Relaxed structures from a DFT study of Ni substituting for Al at the asymmetric 35.4° grain boundary (1 -4 1)/(-11 -4 5) (Σ27) in CsCl-type NiAl

They can include metastable forms and reference structures, such as a clean host or a free molecule. Learned potentials proposed many of the starting structures, and made any amorphous part.

A form of the boundary (Al135Ni143), relaxed in r2SCAN:
278
Lattice="9.498 0 -0.0094 -4.3173 10.99 0.0083 1.6971 3.8794 31.8033" pbc="T T T"
Ni 5.57 1.841 -0.005
Al 2.59 5.495 0
Ni -0.421 9.161 0.005
Al 4.316 9.158 0.009
Ni 3.021 0.822 0.705
Al 7.763 0.811 0.671
Al 0.005 4.472 0.662
Ni 4.74 4.471 0.673
Ni -3.018 8.145 0.694
Al 1.74 8.146 0.684
Ni 2.16 3.45 1.348
Al 6.906 3.452 1.33
Al -0.852 7.124 1.353
Ni 3.899 7.113 1.373
Ni -3.891 10.788 1.353
Al 0.863 10.788 1.354
Ni -0.433 2.442 2.022
Al 4.303 2.439 2.035
Ni 1.322 6.081 2.027
Al 6.061 6.102 2.015
Al -1.723 9.772 2.028
Ni 3.034 9.778 2.059
Al 1.706 1.435 2.722
Ni 6.452 1.442 2.684
Ni -1.287 5.069 2.674
Al 3.468 5.06 2.699
Al 5.183 8.75 2.717
Ni 0.443 8.759 2.708
Ni 3.849 0.421 3.43
Al 8.613 0.439 3.385
Al 0.871 4.048 3.369
Ni 5.627 4.058 3.365
Ni -2.148 7.737 3.401
Al 2.604 7.733 3.374
Al 7.76 3.038 4.049
Al 0.045 6.697 3.998
Ni 4.79 6.684 4.029
Ni -3.047 10.398 4.01
Al 1.726 10.402 4.041
Ni 2.998 3.024 4.093
Al 5.158 2.066 4.728
Ni 2.194 5.649 4.703
Al 6.93 5.66 4.699
Al -0.897 9.369 4.735
Ni 3.887 9.394 4.745
Ni 0.411 2.073 4.796
Ni -0.438 4.652 5.341
Ni 7.251 1.065 5.435
Al 4.336 4.639 5.408
Ni 1.275 8.398 5.362
Al 2.544 0.947 5.535
Al 6.099 8.393 5.454
Ni -1.183 7.21 5.948
Al 3.501 7.321 5.972
Ni 0.436 11.019 5.989
Al 5.07 11.053 6.037
Ni 6.507 3.637 6.136
Al 1.714 3.666 6.185
Ni 5.642 6.258 6.64
Ni 3.851 2.627 6.738
Al 0.916 6.219 6.687
Al 8.611 2.673 6.843
Al 2.527 10.082 6.842
Ni 4.656 9.07 7.325
Ni 1.124 1.635 7.421
Ni 3.12 5.319 7.4
Al -0.193 9.109 7.391
Al 5.854 1.548 7.505
Al 7.86 5.3 7.486
Ni 2.105 7.975 7.734
Ni 7.044 8.071 7.722
Al -2.77 10.384 7.969
Al 5.313 4.358 8.155
Ni 4.019 11.55 8.378
Ni 0.974 4.505 8.529
Ni -0.255 6.993 8.57
Al 4.434 7.02 8.577
Ni -0.502 11.412 8.552
Ni 7.205 2.962 8.724
Al 2.637 2.579 8.821
Ni 0.913 9.183 9.517
Al 3.308 9.351 9.498
Ni 5.692 8.942 9.568
Al 9.43 2.601 9.661
Ni 2.078 6.888 9.716
Al 6.953 6.879 9.695
Ni 4.788 2.693 9.856
Al 3.332 4.915 9.852
Ni 8.238 4.867 9.852
Al 1.688 11.501 10.012
Ni -3.041 11.575 10.061
Al -1.498 9.48 10.156
Ni 5.627 5.124 10.67
Al 0.795 5.288 10.874
Ni -0.375 7.416 10.897
Ni 4.262 7.416 10.872
Al 6.9 3.135 11.056
Ni 2.052 3.161 11.053
Al -0.882 12.049 11.099
Ni 3.868 12.007 11.105
Al 5.115 9.945 11.567
Ni 0.378 9.999 11.7
Al 1.835 7.983 11.763
Ni 6.55 7.979 11.815
Ni 2.896 5.749 12.049
Al 7.726 5.759 12.016
Al 4.266 3.637 12.112
Ni 9.022 3.6 12.123
Al 0.794 1.516 12.329
Ni 5.562 1.515 12.308
Ni -2.152 10.492 12.558
Al 2.587 10.479 12.627
Al 5.134 6.272 12.953
Al -0.872 8.399 12.981
Ni 0.404 6.265 13.149
Ni 3.878 8.431 13.084
Al 1.654 4.109 13.299
Ni 6.404 4.112 13.253
Ni 2.963 2.014 13.437
Al 7.722 2 13.468
Ni 4.74 10.93 13.797
Al -0.03 10.966 13.82
Al 6.07 8.872 14.039
Ni 1.307 8.876 14.069
Al 2.555 6.738 14.244
Ni 7.288 6.73 14.189
Ni 3.836 4.619 14.339
Al 8.576 4.583 14.384
Al 5.125 2.503 14.611
Ni 9.857 2.474 14.603
Al -2.6 11.425 14.894
Ni 2.143 11.442 14.927
Ni -1.283 9.345 15.209
Al 3.442 9.35 15.214
Ni 4.744 7.193 15.316
Al -0.04 7.212 15.358
Ni 1.21 5.079 15.514
Al 5.98 5.069 15.49
Al 2.543 2.985 15.74
Ni 7.291 2.975 15.741
Ni -0.444 11.906 16.063
Al 4.304 11.896 16.064
Al 0.866 9.812 16.314
Ni 5.637 9.802 16.29
Al 6.887 7.669 16.446
Ni 2.102 7.688 16.487
Al 3.404 5.531 16.589
Ni 8.129 5.536 16.595
Ni 4.704 3.439 16.876
Al 9.446 3.456 16.91
Ni -3.01 12.407 17.2
Al 1.722 12.378 17.193
Al -1.73 10.298 17.419
Ni 3.011 10.262 17.464
Al 4.291 8.143 17.559
Ni -0.441 8.151 17.614
Ni 5.54 6.005 17.734
Al 0.777 6.009 17.765
Al 6.877 3.915 17.983
Ni 2.106 3.951 18.007
Al -0.876 12.881 18.335
Ni 3.883 12.867 18.367
Al 5.192 10.772 18.504
Ni 0.443 10.769 18.551
Ni 2.969 6.45 18.719
Ni 6.443 8.616 18.655
Al 7.718 6.482 18.822
Al 1.713 8.609 18.851
Al 4.259 4.402 19.177
Ni 8.998 4.389 19.245
Al 10.369 2.375 19.466
Ni 1.285 13.366 19.495
Al 2.581 11.244 19.691
Ni -2.176 11.281 19.681
Al -0.88 9.122 19.787
Ni 3.95 9.132 19.754
Ni 0.297 6.902 19.989
Al 5.011 6.898 20.04
Ni 6.469 4.882 20.103
Al 1.731 4.936 20.237
Al 7.729 2.832 20.705
Ni 2.978 2.874 20.699
Al -0.053 11.746 20.748
Ni 4.794 11.72 20.751
Ni 2.584 7.464 20.931
Ni 7.221 7.465 20.906
Al 6.052 9.592 20.929
Ni 1.22 9.757 21.134
Al 8.345 5.401 21.647
Ni 9.888 3.306 21.743
Al 5.158 3.38 21.791
Ni 2.058 12.188 21.948
Ni -1.392 10.014 21.952
Al 3.515 9.966 21.952
Al -0.106 8.002 22.108
Ni 4.769 7.993 22.087
Al 6.914 12.28 22.134
Ni 1.154 5.939 22.235
Al 3.539 5.53 22.306
Ni 5.934 5.698 22.286
Al 4.21 12.302 22.982
Ni -0.359 11.919 23.08
Al 2.412 7.861 23.227
Ni 7.101 7.888 23.234
Ni 7.349 3.469 23.251
Ni 5.872 10.376 23.275
Ni 2.828 3.331 23.425
Al 1.534 10.523 23.649
Al 9.617 4.497 23.835
Ni -0.198 6.81 24.081
Ni 4.741 6.906 24.07
Al -1.013 9.581 24.318
Al 0.992 13.333 24.299
Al 7.039 5.772 24.413
Ni 3.726 9.562 24.403
Ni 5.723 13.245 24.382
Ni 2.19 5.811 24.479
Al 4.319 4.799 24.962
Al -1.764 12.208 24.96
Al 5.93 8.662 25.116
Ni 2.996 12.254 25.066
Ni 1.204 8.623 25.164
Al 5.132 11.215 25.618
Ni 0.339 11.244 25.668
Al 1.776 3.828 25.766
Ni 6.41 3.862 25.815
Al 3.346 7.56 25.831
Ni 8.029 7.671 25.855
Al 0.747 6.488 26.35
Al 4.302 13.934 26.269
Ni 5.571 6.483 26.441
Al 2.51 10.242 26.396
Ni -0.404 13.816 26.369
Ni 7.284 10.229 26.463
Ni 6.435 12.808 27.007
Ni 2.96 5.487 27.059
Al 7.744 5.512 27.068
Al -0.084 9.221 27.105
Ni 4.653 9.232 27.101
Al 1.689 12.815 27.075
Ni 3.848 11.857 27.711
Al 5.12 4.479 27.763
Ni 9.894 4.483 27.793
Ni 2.056 8.197 27.775
Al 6.802 8.184 27.806
Al -0.914 11.843 27.755
Ni 7.315 3.47 28.365
Al 4.242 7.148 28.429
Ni 8.994 7.144 28.402
Ni 1.219 10.823 28.439
Al 5.975 10.833 28.435
Al -1.767 14.442 28.418
Al 1.664 6.131 29.087
Ni 6.404 6.122 29.095
Al 3.378 9.821 29.104
Ni 8.133 9.812 29.13
Ni 0.394 13.439 29.119
Al 5.14 13.446 29.081
Ni 3.812 5.103 29.745
Al 8.569 5.109 29.776
Al 0.786 8.779 29.789
Ni 5.525 8.8 29.777
Al 2.544 12.442 29.769
Ni 7.28 12.439 29.782
Al 5.984 4.093 30.45
Ni 2.947 7.768 30.43
Ni 10.738 4.093 30.45
Al 7.699 7.757 30.45
Al -0.059 11.429 30.473
Ni 4.686 11.431 30.456
Al 5.107 6.735 31.119
Ni 9.864 6.736 31.109
Ni 2.106 10.41 31.131
Al 6.841 10.409 31.142
Al -0.916 14.07 31.133
Ni 3.825 14.059 31.099
Al 2.53 5.723 31.795
Ni -0.462 9.374 31.803

A form of the boundary (Al135Ni143), relaxed in r2SCAN:
278
Lattice="9.498 0 0.0006 -4.3173 10.99 -0.011 -0.1058 4.2303 31.8246" pbc="T T T"
Al 0.844 1.837 0.016
Ni 5.597 1.842 0.021
Ni -2.159 5.495 0
Al 2.59 5.495 0
Al 4.338 9.122 -0.012
Ni -2.99 8.113 0.628
Ni 3.026 0.814 0.694
Al 7.766 0.812 0.679
Al -0.021 4.484 0.698
Ni 4.741 4.481 0.686
Al 1.751 8.139 0.654
Ni 2.13 3.487 1.341
Al -0.845 7.103 1.341
Ni 3.902 7.107 1.328
Al 6.88 3.476 1.386
Ni -3.874 10.788 1.352
Al 0.872 10.78 1.35
Al 4.283 2.462 2.047
Ni 1.3 6.107 2.031
Al 6.059 6.09 2.015
Al -1.707 9.748 2.014
Ni -0.479 2.462 2.087
Ni 3.04 9.764 2.051
Al 5.24 8.73 2.633
Ni 6.451 1.446 2.675
Al 1.732 1.455 2.684
Al 3.435 5.087 2.712
Ni 0.482 8.72 2.673
Ni -1.317 5.063 2.754
Al 0.837 4.107 3.381
Ni 5.579 4.093 3.439
Ni -2.1 7.673 3.362
Al 2.616 7.691 3.356
Ni -0.42 11.375 3.379
Al 4.297 11.404 3.385
Ni 4.757 6.684 3.989
Ni -3.027 10.434 3.987
Ni 2.938 3.149 4.108
Al 0.03 6.685 4.086
Al 1.798 10.424 4.099
Al 7.716 2.974 4.219
Ni 0.435 2.082 4.635
Ni 4 9.25 4.595
Al 5.069 2.087 4.69
Al -0.752 9.282 4.675
Ni 2.14 5.674 4.827
Al 6.879 5.667 4.803
Ni 1.421 8.294 5.329
Al 6.092 8.291 5.295
Al 2.563 1.168 5.404
Ni -0.463 4.659 5.391
Al 4.314 4.709 5.499
Ni -1.316 7.255 6.041
Ni 0.355 11.056 5.96
Al 3.542 7.262 6.112
Al 5.044 11.176 6.068
Al 1.523 3.576 6.208
Ni 6.326 3.669 6.153
Ni -2.172 10.093 6.303
Ni 2.743 10.142 6.375
Al 6.678 1.405 6.634
Al 0.853 6.475 6.928
Ni 3.942 2.636 6.961
Ni 5.898 6.463 7.011
Ni -0.631 2.5 7.132
Ni 4.795 9.017 7.138
Ni 0.021 8.947 7.216
Ni 2.865 5.106 7.325
Al 7.833 4.862 7.467
Al -2.394 8.615 7.966
Al -0.975 11.401 8.019
Al 2.492 8.713 8.194
Ni 1.326 10.828 8.208
Al 5.089 4.508 8.34
Ni -3.331 10.927 8.268
Ni 0.512 4.548 8.464
Al 1.578 2.333 8.649
Ni -0.985 6.841 8.568
Ni 3.94 6.827 8.553
Ni 6.394 2.44 8.746
Al 3.687 11.27 8.72
Ni 1.37 6.984 9.391
Al -0.006 9.118 9.491
Ni 4.785 9.132 9.511
Al 6.058 6.978 9.587
Ni 3.836 2.795 9.696
Al 8.588 2.895 9.695
Al 2.595 4.947 9.689
Ni 7.22 4.901 9.784
Al 0.796 11.781 10.223
Ni -4.024 11.818 10.339
Ni 2.179 9.73 10.435
Al -2.622 9.78 10.463
Al -0.102 5.523 10.694
Al 3.391 7.571 10.712
Ni 4.689 5.407 10.82
Ni -1.417 7.69 10.824
Ni 1.215 3.333 10.951
Al 5.939 3.316 10.999
Al -1.778 12.254 11.211
Ni 3.001 12.26 11.164
Al 4.277 10.171 11.611
Ni -0.465 10.151 11.653
Al 0.851 8.02 11.768
Ni 5.565 8.063 11.823
Ni 2.086 5.881 11.931
Al 6.84 5.923 11.992
Al 3.38 3.779 12.098
Ni 8.14 3.822 12.08
Ni 4.684 1.693 12.413
Al -0.074 1.763 12.44
Al 1.715 10.636 12.677
Ni -3.055 10.685 12.717
Ni 2.997 8.541 12.919
Al -1.783 8.55 12.978
Ni -0.484 6.405 13.07
Al 4.247 6.39 13.09
Al 0.782 4.293 13.239
Ni 5.509 4.265 13.251
Ni 2.099 2.214 13.511
Al 6.851 2.2 13.484
Al -0.905 11.115 13.845
Ni 3.851 11.118 13.841
Ni 0.419 9.017 14.033
Al 5.138 9.013 14.062
Al 1.676 6.88 14.206
Ni 6.395 6.89 14.225
Ni 2.932 4.752 14.388
Al 7.689 4.768 14.381
Ni 8.982 2.684 14.63
Al 4.25 2.668 14.658
Al -3.496 11.591 14.947
Ni 1.276 11.587 14.924
Ni -2.208 9.496 15.188
Al 2.563 9.48 15.175
Al -0.915 7.363 15.34
Ni 3.829 7.35 15.366
Ni 0.35 5.236 15.49
Al 5.103 5.231 15.533
Ni 6.42 3.14 15.741
Al 1.656 3.138 15.765
Ni -1.343 12.05 16.088
Al 3.421 12.051 16.064
Al -0.026 9.958 16.296
Ni 4.726 9.953 16.338
Ni 1.248 7.84 16.463
Al 5.992 7.827 16.489
Ni 7.285 5.693 16.64
Al 2.514 5.71 16.654
Ni 3.8 3.603 16.905
Al 8.573 3.598 16.881
Ni -3.905 12.505 17.199
Al 0.827 12.521 17.17
Al -2.612 10.421 17.448
Ni 2.145 10.437 17.441
Ni -1.318 8.299 17.603
Al 3.401 8.31 17.622
Al -0.061 6.176 17.767
Ni 4.658 6.173 17.796
Ni 1.226 4.072 17.988
Al 5.982 4.074 17.984
Al -1.774 12.989 18.344
Ni 2.978 12.975 18.318
Ni -0.432 10.924 18.577
Al 4.295 10.897 18.59
Al 0.83 8.799 18.739
Ni 5.561 8.784 18.759
Ni 2.08 6.648 18.91
Al 6.859 6.639 18.851
Ni 8.132 4.505 19.111
Al 3.362 4.553 19.152
Al 5.151 13.427 19.388
Ni 0.393 13.496 19.415
Ni -3.063 11.368 19.749
Al 1.697 11.411 19.73
Al -1.763 9.266 19.837
Ni 2.991 9.309 19.898
Ni -0.488 7.126 20.006
Al 4.226 7.169 20.06
Al 0.8 5.018 20.218
Ni 5.542 5.038 20.176
Al 6.855 2.935 20.618
Ni 2.076 2.929 20.665
Al -0.862 11.874 20.83
Ni 3.862 11.856 20.878
Ni 6.494 7.499 21.004
Ni 0.387 9.782 21.009
Al 1.686 7.618 21.117
Al 5.178 9.666 21.134
Al 7.699 5.41 21.366
Ni 2.898 5.46 21.393
Ni 9.101 3.372 21.49
Al 4.281 3.408 21.606
Ni -2.143 10.288 22.044
Al 2.482 10.242 22.14
Al -3.511 12.294 22.134
Ni 1.241 12.395 22.132
Al -0.981 8.212 22.241
Ni 0.292 6.057 22.318
Al 5.083 6.071 22.338
Ni 3.707 8.206 22.438
Al 1.389 3.919 23.108
Ni -1.317 12.75 23.083
Al 3.499 12.857 23.18
Ni 6.062 8.348 23.261
Ni 1.137 8.363 23.275
Ni 4.565 10.641 23.365
Al -0.012 10.681 23.489
Ni 8.408 4.263 23.561
Ni 3.751 4.361 23.62
Al 2.585 6.477 23.635
Al 6.052 3.788 23.81
Al 7.471 6.574 23.863
Al -2.757 10.327 24.362
Ni 2.212 10.083 24.504
Ni 5.055 6.243 24.613
Ni 0.282 6.173 24.691
Ni 5.707 12.689 24.696
Ni -0.821 8.727 24.818
Al 4.224 8.715 24.901
Ni 1.135 12.553 24.868
Al -1.602 13.785 25.195
Ni 2.334 5.048 25.454
Ni 7.249 5.097 25.525
Al 3.554 11.613 25.62
Al 1.535 7.928 25.717
Ni -1.249 11.52 25.675
Al 0.033 4.013 25.761
Ni 6.393 7.935 25.788
Ni 4.722 4.133 25.869
Al 0.763 10.48 26.329
Ni 5.54 10.53 26.438
Al 2.514 14.022 26.425
Al -1.015 6.898 26.534
Ni 3.656 6.895 26.499
Al -1.802 9.523 27.026
Ni 2.937 9.516 27.002
Al 0.008 13.102 27.139
Ni 1.077 5.939 27.234
Al 5.829 5.908 27.154
Ni 4.641 13.107 27.194
Al -2.639 12.215 27.61
Al 3.279 4.766 27.73
Al 5.047 8.504 27.742
Ni 2.139 12.041 27.72
Ni 8.104 4.755 27.842
Ni 0.32 8.505 27.84
Al 0.78 3.786 28.444
Ni 5.497 3.814 28.45
Ni -0.502 11.097 28.39
Al 4.24 11.083 28.448
Al 2.461 7.499 28.473
Ni 7.177 7.516 28.467
Al 1.642 10.102 29.117
Ni 6.394 10.127 29.074
Al 3.345 13.734 29.144
Al -0.163 6.46 29.195
Ni 4.595 6.469 29.156
Ni -1.375 13.744 29.154
Ni 5.556 12.728 29.742
Ni 2.037 5.425 29.778
Al 6.784 5.441 29.814
Al -0.982 9.099 29.814
Ni 3.776 9.083 29.797
Al 0.794 12.728 29.782
Al -1.803 11.713 30.442
Al 4.205 4.409 30.478
Ni 8.951 4.401 30.477
Ni 1.175 8.082 30.501
Al 5.922 8.086 30.487
Ni 2.946 11.702 30.487
Ni 0.336 10.709 31.143
Al 5.097 10.706 31.13
Ni 2.051 14.375 31.135
Al 3.326 7.05 31.174
Ni 8.067 7.076 31.201
Al -2.689 14.378 31.15
Ni -0.52 13.347 31.808

A form of the boundary (Al135Ni143), relaxed in r2SCAN:
278
Lattice="9.498 0 -0.0064 -4.3173 10.99 -0.0049 0.0554 4.5788 31.8603" pbc="T T T"
Al 0.842 1.834 0.013
Ni 5.593 1.84 0.013
Ni -2.159 5.495 0
Al 2.59 5.495 0
Al 4.318 9.133 -0.009
Ni -2.987 8.113 0.643
Ni 3.025 0.823 0.693
Al 7.768 0.811 0.672
Al -0.018 4.478 0.69
Ni 4.737 4.483 0.689
Al 1.753 8.136 0.655
Ni 2.132 3.486 1.343
Al -0.839 7.099 1.333
Ni 3.905 7.104 1.331
Al 6.88 3.47 1.378
Ni -3.876 10.796 1.365
Al 0.867 10.782 1.356
Al 4.284 2.47 2.048
Ni 1.307 6.095 2.027
Al 6.054 6.088 2.02
Al -1.711 9.766 2.012
Ni -0.475 2.461 2.086
Ni 3.035 9.769 2.051
Al 5.237 8.734 2.639
Ni 6.447 1.44 2.67
Al 1.73 1.458 2.697
Ni -1.307 5.049 2.735
Al 3.441 5.078 2.725
Ni 0.482 8.712 2.669
Ni -2.095 7.672 3.335
Al 2.623 7.688 3.348
Al 0.851 4.098 3.385
Ni 5.589 4.092 3.432
Ni -0.421 11.421 3.395
Al 4.288 11.408 3.385
Ni 4.753 6.69 4.016
Ni -3.041 10.451 4.019
Ni 2.945 3.121 4.136
Al 0.018 6.666 4.071
Al 1.787 10.423 4.106
Al 7.714 2.963 4.205
Al -0.824 9.34 4.604
Ni 3.995 9.258 4.598
Ni 0.435 2.078 4.66
Al 5.085 2.108 4.705
Ni 2.164 5.673 4.829
Al 6.905 5.67 4.767
Ni 1.349 8.271 5.286
Al 6.105 8.29 5.277
Ni -0.471 4.628 5.376
Al 2.53 1.12 5.469
Al 4.339 4.72 5.507
Ni -1.287 7.291 6.035
Ni 0.341 11.085 5.97
Al 4.983 11.156 6.064
Al 1.539 3.596 6.204
Ni 6.386 3.697 6.165
Al 3.512 7.331 6.151
Ni -2.202 9.997 6.395
Ni 2.724 10.091 6.392
Al 6.693 1.409 6.65
Al 0.918 6.39 6.89
Ni 5.833 6.43 6.86
Ni 4.006 2.634 6.978
Al 0.046 8.981 7.135
Ni 8.913 2.516 7.195
Ni 4.965 8.998 7.202
Ni 2.921 5.063 7.37
Al 7.873 4.98 7.46
Al -0.996 11.475 8.076
Ni 1.323 10.847 8.233
Ni -3.386 11.171 8.19
Al 2.697 8.855 8.334
Al 5.162 4.604 8.354
Ni -2.109 9.021 8.446
Ni 0.523 4.678 8.548
Ni -0.838 6.979 8.519
Ni 3.986 6.892 8.559
Al 1.658 2.516 8.683
Ni 6.476 2.569 8.737
Al 3.685 11.447 8.8
Al 6.178 7.215 9.355
Ni 1.429 7.176 9.455
Ni 4.855 9.345 9.539
Al 0.027 9.313 9.614
Ni 3.895 2.959 9.715
Al 8.636 3.046 9.738
Al 2.65 5.121 9.726
Ni 7.309 5.102 9.785
Al 0.862 11.948 10.22
Ni -3.946 11.982 10.355
Ni 2.238 9.898 10.491
Al -2.546 9.97 10.508
Al -0.027 5.687 10.735
Al 3.479 7.733 10.726
Ni 4.8 5.617 10.788
Ni -1.368 7.803 10.798
Ni 1.28 3.505 10.983
Al 6.01 3.493 10.985
Al -1.7 12.439 11.249
Ni 3.057 12.437 11.205
Al 4.347 10.344 11.639
Ni -0.394 10.35 11.735
Al 0.912 8.189 11.815
Ni 5.643 8.214 11.808
Ni 2.151 6.059 11.964
Al 6.897 6.097 11.983
Al 3.464 3.971 12.103
Ni 8.197 3.99 12.104
Ni 4.768 1.885 12.428
Al -0.004 1.935 12.46
Al 1.788 10.816 12.716
Ni -2.979 10.858 12.74
Ni 3.062 8.711 12.933
Al -1.714 8.714 12.977
Ni -0.439 6.581 13.081
Al 4.322 6.563 13.094
Ni 5.59 4.438 13.248
Al 0.844 4.473 13.265
Ni 2.17 2.407 13.521
Al 6.923 2.373 13.511
Al -0.838 11.311 13.882
Ni 3.93 11.288 13.86
Ni 0.474 9.204 14.07
Al 5.213 9.179 14.065
Al 1.737 7.06 14.232
Ni 6.469 7.057 14.234
Ni 3.003 4.934 14.396
Al 7.756 4.942 14.401
Al 4.322 2.852 14.669
Ni 9.051 2.859 14.653
Al -3.423 11.771 14.965
Ni 1.346 11.765 14.954
Ni -2.135 9.674 15.198
Al 2.633 9.653 15.195
Al -0.852 7.541 15.362
Ni 3.908 7.524 15.372
Ni 0.412 5.419 15.517
Al 5.175 5.404 15.537
Al 1.724 3.324 15.78
Ni 6.489 3.309 15.756
Ni -1.274 12.237 16.107
Al 3.491 12.222 16.084
Al 0.04 10.142 16.327
Ni 4.803 10.127 16.346
Ni 1.307 8.023 16.491
Al 6.067 8.005 16.501
Al 2.582 5.894 16.668
Ni 7.35 5.872 16.665
Ni 3.869 3.782 16.91
Al 8.638 3.775 16.899
Ni -3.837 12.688 17.211
Al 0.893 12.695 17.194
Al -2.541 10.604 17.462
Ni 2.212 10.612 17.467
Ni -1.254 8.49 17.629
Al 3.477 8.486 17.631
Ni 4.741 6.343 17.793
Al 0.002 6.367 17.799
Al 6.052 4.235 17.981
Ni 1.285 4.259 18.004
Ni 3.045 13.139 18.342
Al -1.708 13.173 18.353
Ni -0.375 11.109 18.616
Al 4.371 11.073 18.598
Al 0.893 8.984 18.769
Ni 5.654 8.966 18.783
Ni 2.153 6.836 18.931
Al 6.929 6.832 18.886
Al 3.427 4.73 19.148
Ni 8.193 4.688 19.123
Al 5.219 13.612 19.403
Ni 0.446 13.662 19.435
Ni -2.983 11.556 19.76
Al 1.75 11.575 19.761
Al -1.682 9.45 19.881
Ni 3.064 9.487 19.9
Al 4.303 7.358 20.049
Ni 5.609 5.197 20.129
Ni -0.428 7.332 20.056
Al 0.868 5.202 20.225
Al 6.914 3.108 20.615
Ni 2.157 3.109 20.658
Ni 3.935 12.041 20.88
Al -0.795 12.053 20.879
Ni 6.582 7.743 21.066
Al 1.736 7.814 21.138
Ni 0.415 9.929 21.075
Al 5.241 9.86 21.128
Ni 2.977 5.648 21.373
Al 7.761 5.576 21.356
Ni 9.16 3.564 21.508
Al 4.352 3.598 21.644
Ni -2.094 10.444 22.078
Al 2.565 10.426 22.138
Al -3.421 12.5 22.126
Ni 1.32 12.588 22.149
Al 5.187 6.234 22.249
Ni 0.36 6.202 22.325
Ni 3.786 8.371 22.409
Al -0.963 8.332 22.508
Al 1.53 4.099 23.063
Ni -1.262 12.977 23.127
Al 3.557 13.03 23.18
Ni 6.053 8.567 23.344
Ni 1.229 8.655 23.305
Ni 4.692 10.869 23.315
Ni 7.324 6.525 23.417
Al 2.518 6.691 23.529
Al 0.053 10.943 23.51
Ni 3.892 4.699 23.631
Ni 8.6 4.375 23.674
Al 6.21 4.071 23.788
Al -2.658 10.566 24.404
Ni 2.293 10.483 24.494
Ni 0.25 6.549 24.662
Al 5.169 6.565 24.728
Ni 5.8 13.031 24.662
Ni 1.209 12.912 24.886
Ni -0.618 9.117 25.004
Al 4.297 9.156 24.974
Al -1.478 14.138 25.214
Ni 2.491 5.456 25.471
Ni 7.417 5.549 25.469
Al 1.703 8.215 25.712
Ni -1.172 11.85 25.699
Al 3.676 11.95 25.66
Al 0.231 4.39 25.8
Ni 6.502 8.255 25.829
Ni 4.874 4.462 25.894
Al 0.875 10.827 26.356
Al 2.685 14.426 26.395
Ni 5.686 10.918 26.488
Al -0.891 7.256 26.587
Ni 3.866 7.275 26.577
Ni 3.051 9.873 27.035
Al -1.69 9.876 27.097
Al 0.13 13.438 27.159
Ni 4.779 13.468 27.204
Al 6.038 6.207 27.26
Ni 1.22 6.288 27.266
Ni 2.27 12.426 27.728
Al -2.5 12.583 27.659
Al 3.427 5.124 27.757
Ni 8.256 5.096 27.844
Ni 0.462 8.856 27.847
Al 5.197 8.88 27.792
Ni -0.374 11.454 28.431
Al 0.926 4.139 28.479
Ni 5.636 4.126 28.469
Al 2.592 7.858 28.516
Ni 7.31 7.874 28.529
Al 4.364 11.448 28.479
Al 1.774 10.468 29.139
Ni 6.522 10.497 29.129
Al -0.023 6.813 29.224
Ni 4.733 6.834 29.194
Ni -1.232 14.106 29.193
Al 3.485 14.089 29.166
Ni 2.18 5.778 29.813
Al -0.84 9.459 29.843
Ni 3.908 9.451 29.837
Al 0.93 13.077 29.816
Ni 5.69 13.085 29.778
Al 6.926 5.78 29.851
Al 4.348 4.765 30.508
Ni 9.09 4.75 30.498
Ni 1.31 8.443 30.533
Al 6.053 8.448 30.53
Al -1.665 12.077 30.485
Ni 3.083 12.061 30.521
Al 3.461 7.41 31.208
Ni 8.202 7.433 31.22
Ni 0.478 11.064 31.175
Al 5.233 11.068 31.173
Al -2.553 14.735 31.191
Ni 2.19 14.724 31.171
Ni -0.378 13.706 31.85
